Relaxed surfaces of NiMg2F6 (P42/mnm)

Miller indices refer to the conventional cell with roughly a = 4.6 Å, c = 9.2 Å. A slab's termination, or an adsorbate's site, needn't be the most stable one. Unless it was free, the lattice is the bulk crystal's, which may come from another functional.

A (110) slab (72 F, 24 Mg and 12 Ni atoms), relaxed in HSE06+D4 with the first 66 atoms held:
108
Lattice="9.1587 0 0 0 13.1046 0 0 0 23.4651" pbc="T T F"
F 1.514 -0.001 5.939
F 4.579 0 5.943
F 7.645 -0.001 5.939
F 1.514 6.551 5.939
F 4.579 6.552 5.943
F 7.645 6.551 5.939
Ni 0 0 7.129
Mg 3.054 0 7.071
Mg 6.105 0 7.071
F 3.041 2.039 7.097
F 6.118 2.039 7.097
F 0 2.054 7.095
F 0 4.497 7.094
F 3.041 4.512 7.097
F 6.117 4.512 7.097
Ni 0 6.552 7.129
Mg 3.054 6.552 7.071
Mg 6.105 6.552 7.071
F 0 8.607 7.095
F 3.041 8.592 7.097
F 6.118 8.592 7.097
F 0 11.05 7.094
F 3.041 11.065 7.097
F 6.117 11.065 7.097
Ni 4.579 3.276 7.242
Ni 4.579 9.828 7.242
Mg 1.525 3.276 7.284
Mg 7.634 3.276 7.284
Mg 1.525 9.828 7.284
Mg 7.634 9.828 7.284
F 1.569 0 8.499
F 4.579 0 8.484
F 7.59 0 8.499
F 1.569 6.552 8.499
F 4.579 6.552 8.484
F 7.59 6.552 8.499
F 1.545 3.277 9.199
F 4.579 3.277 9.197
F 7.614 3.277 9.199
F 1.545 9.829 9.199
F 4.579 9.829 9.197
F 7.614 9.829 9.199
Mg 1.54 0 10.483
Ni 4.579 0 10.483
Mg 7.619 0 10.483
F 0 1.291 10.482
F 3.042 1.316 10.482
F 6.116 1.316 10.482
Ni 0 3.276 10.482
Mg 3.058 3.276 10.482
Mg 6.101 3.276 10.482
F 3.042 5.237 10.484
F 6.116 5.237 10.484
F 0 5.262 10.484
Mg 1.54 6.553 10.483
Ni 4.579 6.553 10.483
Mg 7.619 6.553 10.483
F 0 7.843 10.482
F 3.042 7.868 10.482
F 6.116 7.868 10.482
Ni 0 9.829 10.482
Mg 3.058 9.829 10.482
Mg 6.101 9.829 10.482
F 0 11.814 10.484
F 3.042 11.789 10.484
F 6.116 11.789 10.484
F 1.546 3.276 11.764
F 4.579 3.276 11.762
F 7.613 3.276 11.764
F 1.546 9.828 11.764
F 4.579 9.828 11.762
F 7.613 9.828 11.764
F 1.566 0.001 12.467
F 4.579 0.001 12.484
F 7.592 0.001 12.467
F 1.566 6.554 12.467
F 4.579 6.553 12.484
F 7.592 6.554 12.467
Mg 1.52 3.276 13.676
Ni 4.579 3.276 13.721
Mg 7.638 3.276 13.676
Mg 1.52 9.828 13.676
Ni 4.579 9.829 13.721
Mg 7.638 9.828 13.676
Ni 0 0 13.843
Ni 0 6.552 13.843
Mg 3.053 0 13.896
Mg 6.106 0 13.896
F 3.034 2.042 13.87
F 6.124 2.042 13.87
F 0 2.058 13.87
F 0 4.494 13.868
F 3.034 4.51 13.868
F 6.124 4.51 13.868
Mg 3.053 6.552 13.896
Mg 6.106 6.552 13.896
F 0 8.61 13.87
F 3.034 8.594 13.87
F 6.124 8.594 13.87
F 0 11.046 13.868
F 3.034 11.063 13.868
F 6.124 11.063 13.868
F 1.518 6.551 15.029
F 4.579 6.551 15.021
F 7.64 6.551 15.029
F 1.518 13.103 15.029
F 4.579 13.103 15.021
F 7.64 13.103 15.029

A (110) slab with CO added as an adsorbate (1 C, 72 F, 24 Mg, 12 Ni and 1 O atoms), relaxed in HSE06+D4 with the first 66 atoms held:
110
Lattice="9.1587 0 0 0 13.1046 0 0 0 23.4651" pbc="T T F"
F 1.514 -0.001 5.939
F 4.579 0 5.943
F 7.645 -0.001 5.939
F 1.514 6.551 5.939
F 4.579 6.552 5.943
F 7.645 6.551 5.939
Ni 0 0 7.129
Mg 3.054 0 7.071
Mg 6.105 0 7.071
F 3.041 2.039 7.097
F 6.118 2.039 7.097
F 0 2.054 7.095
F 0 4.497 7.094
F 3.041 4.512 7.097
F 6.117 4.512 7.097
Ni 0 6.552 7.129
Mg 3.054 6.552 7.071
Mg 6.105 6.552 7.071
F 0 8.607 7.095
F 3.041 8.592 7.097
F 6.118 8.592 7.097
F 0 11.05 7.094
F 3.041 11.065 7.097
F 6.117 11.065 7.097
Ni 4.579 3.276 7.242
Ni 4.579 9.828 7.242
Mg 1.525 3.276 7.284
Mg 7.634 3.276 7.284
Mg 1.525 9.828 7.284
Mg 7.634 9.828 7.284
F 1.569 0 8.499
F 4.579 0 8.484
F 7.59 0 8.499
F 1.569 6.552 8.499
F 4.579 6.552 8.484
F 7.59 6.552 8.499
F 1.545 3.277 9.199
F 4.579 3.277 9.197
F 7.614 3.277 9.199
F 1.545 9.829 9.199
F 4.579 9.829 9.197
F 7.614 9.829 9.199
Mg 1.54 0 10.483
Ni 4.579 0 10.483
Mg 7.619 0 10.483
F 0 1.291 10.482
F 3.042 1.316 10.482
F 6.116 1.316 10.482
Ni 0 3.276 10.482
Mg 3.058 3.276 10.482
Mg 6.101 3.276 10.482
F 3.042 5.237 10.484
F 6.116 5.237 10.484
F 0 5.262 10.484
Mg 1.54 6.553 10.483
Ni 4.579 6.553 10.483
Mg 7.619 6.553 10.483
F 0 7.843 10.482
F 3.042 7.868 10.482
F 6.116 7.868 10.482
Ni 0 9.829 10.482
Mg 3.058 9.829 10.482
Mg 6.101 9.829 10.482
F 0 11.814 10.484
F 3.042 11.789 10.484
F 6.116 11.789 10.484
F 1.537 9.828 11.743
F 7.621 9.828 11.742
F 1.548 3.276 11.768
F 4.579 3.276 11.765
F 7.611 3.276 11.768
F 4.579 9.828 11.797
F 1.558 0.023 12.467
F 4.579 0.028 12.487
F 7.601 0.023 12.467
F 1.558 6.534 12.467
F 4.579 6.529 12.487
F 7.601 6.534 12.467
Mg 1.514 9.83 13.639
Mg 7.645 9.83 13.639
Mg 1.522 3.278 13.678
Ni 4.579 3.278 13.723
Mg 7.636 3.278 13.678
Ni 0 0.004 13.849
Ni 0 6.551 13.849
F 2.993 8.581 13.818
F 6.165 8.582 13.817
Ni 4.579 9.831 13.818
F 2.992 11.08 13.813
F 6.166 11.08 13.813
F 3.038 2.042 13.889
F 6.121 2.042 13.889
F 0 2.064 13.885
F 0 4.492 13.882
F 3.038 4.514 13.887
F 6.121 4.514 13.887
Mg 3.05 6.562 13.884
Mg 6.109 6.562 13.884
F 0 8.612 13.86
F 0 11.049 13.858
Mg 3.05 13.099 13.884
Mg 6.109 13.099 13.884
F 1.523 0 15.035
F 7.636 0.001 15.035
F 1.523 6.554 15.035
F 4.579 6.624 15.022
F 7.636 6.554 15.035
F 4.579 13.033 15.022
C 4.58 9.841 15.891
O 4.58 9.849 17.005
